Relaxed crystal structures

Nb8C7 (P4332), relaxed in r2SCAN:
{"group": "P4_332", "cell": {"a": 8.975}, "sites": [["Nb", "8c", 0.3772, 0.3772, 0.3772], ["Nb", "24e", 0.3582, 0.6274, 0.6204], ["C", "4a", 0.125, 0.125, 0.125], ["C", "12d", 0.125, 0.6277, 0.6223], ["C", "12d", 0.125, 0.3743, 0.8757]]}

Sc2Nb6C7 (P4332), no spin, relaxed in r2SCAN:
{"group": "P4_332", "cell": {"a": 9.042}, "sites": [["Sc", "8c", 0.3787, 0.3787, 0.3787], ["Nb", "24e", 0.3574, 0.6292, 0.6183], ["C", "4a", 0.125, 0.125, 0.125], ["C", "12d", 0.125, 0.6323, 0.6177], ["C", "12d", 0.125, 0.3718, 0.8782]]}

Zr2Nb6C7 (P4332), relaxed in r2SCAN:
{"group": "P4_332", "cell": {"a": 9.092}, "sites": [["Zr", "8c", 0.3798, 0.3798, 0.3798], ["Nb", "24e", 0.3582, 0.6308, 0.6194], ["C", "4a", 0.125, 0.125, 0.125], ["C", "12d", 0.125, 0.6311, 0.6189], ["C", "12d", 0.125, 0.3704, 0.8796]]}

Nb6Mo2C7 (P4332), relaxed in r2SCAN:
{"group": "P4_332", "cell": {"a": 8.916}, "sites": [["Mo", "8c", 0.3768, 0.3768, 0.3768], ["Nb", "24e", 0.3569, 0.6253, 0.6193], ["C", "4a", 0.125, 0.125, 0.125], ["C", "12d", 0.125, 0.6286, 0.6214], ["C", "12d", 0.125, 0.3768, 0.8732]]}

HfNb2C3 (P-3m1), relaxed in PBEsol:
{"group": "P-3m1", "cell": {"a": 3.183, "c": 7.785}, "sites": [["Hf", "1a", 0, 0, 0], ["Nb", "2d", "1/3", "2/3", 0.6608], ["C", "2d", "1/3", "2/3", 0.1727], ["C", "1b", 0, 0, 0.5]]}

Nb6MoC6 (R-3), relaxed in r2SCAN:
{"group": "R-3", "cell": {"a": 8.297, "c": 7.819}, "sites": [["Mo", "3b", 0, 0, 0.5], ["Nb", "18f", 0.0463, 0.2478, 0.1784], ["C", "18f", 0.4271, 0.1423, 0.0016]]}

Nb6C5 (P3112), relaxed in r2SCAN:
{"group": "P3_112", "cell": {"a": 5.489, "c": 15.475}, "sites": [["Nb", "6c", 0.4664, 0.8904, 0.4173], ["Nb", "6c", 0.1125, 0.2428, 0.4221], ["Nb", "6c", 0.7581, 0.5366, 0.4178], ["C", "3a", 0.445, 0.555, "1/3"], ["C", "3a", 0.7802, 0.2198, "1/3"], ["C", "3b", 0.1101, 0.8899, "5/6"], ["C", "3b", 0.4439, 0.5561, "5/6"], ["C", "3b", 0.7771, 0.2229, "5/6"]]}

Nb9C8 (P-31m), relaxed in PBEsol:
{"group": "P-31m", "cell": {"a": 5.447, "c": 7.696}, "sites": [["Nb", "6k", 0.3537, 0, 0.1708], ["Nb", "1b", 0, 0, 0.5], ["Nb", "2d", "1/3", "2/3", 0.5], ["C", "2c", "1/3", "2/3", 0], ["C", "6k", 0.6703, 0, 0.3309]]}

Nb8MoC8 (P-31m), relaxed in PBEsol:
{"group": "P-31m", "cell": {"a": 5.421, "c": 7.701}, "sites": [["Nb", "6k", 0.3537, 0, 0.1716], ["Mo", "1b", 0, 0, 0.5], ["Nb", "2d", "1/3", "2/3", 0.5], ["C", "2c", "1/3", "2/3", 0], ["C", "6k", 0.6712, 0, 0.3327]]}

HfNb8C8 (P-31m), relaxed in PBEsol:
{"group": "P-31m", "cell": {"a": 5.468, "c": 7.714}, "sites": [["Nb", "6k", 0.3537, 0, 0.1688], ["Hf", "1b", 0, 0, 0.5], ["Nb", "2d", "1/3", "2/3", 0.5], ["C", "2c", "1/3", "2/3", 0], ["C", "6k", 0.6681, 0, 0.3284]]}

TiNb8C8 (P-31m), relaxed in r2SCAN:
{"group": "P-31m", "cell": {"a": 5.462, "c": 7.726}, "sites": [["Nb", "6k", 0.3536, 0, 0.171], ["Ti", "1b", 0, 0, 0.5], ["Nb", "2d", "1/3", "2/3", 0.5], ["C", "2c", "1/3", "2/3", 0], ["C", "6k", 0.6734, 0, 0.3325]]}

TiNb8C8 (P-31m), relaxed in PBEsol:
{"group": "P-31m", "cell": {"a": 5.423, "c": 7.669}, "sites": [["Nb", "6k", 0.353, 0, 0.1711], ["Ti", "1b", 0, 0, 0.5], ["Nb", "2d", "1/3", "2/3", 0.5], ["C", "2c", "1/3", "2/3", 0], ["C", "6k", 0.6739, 0, 0.3327]]}
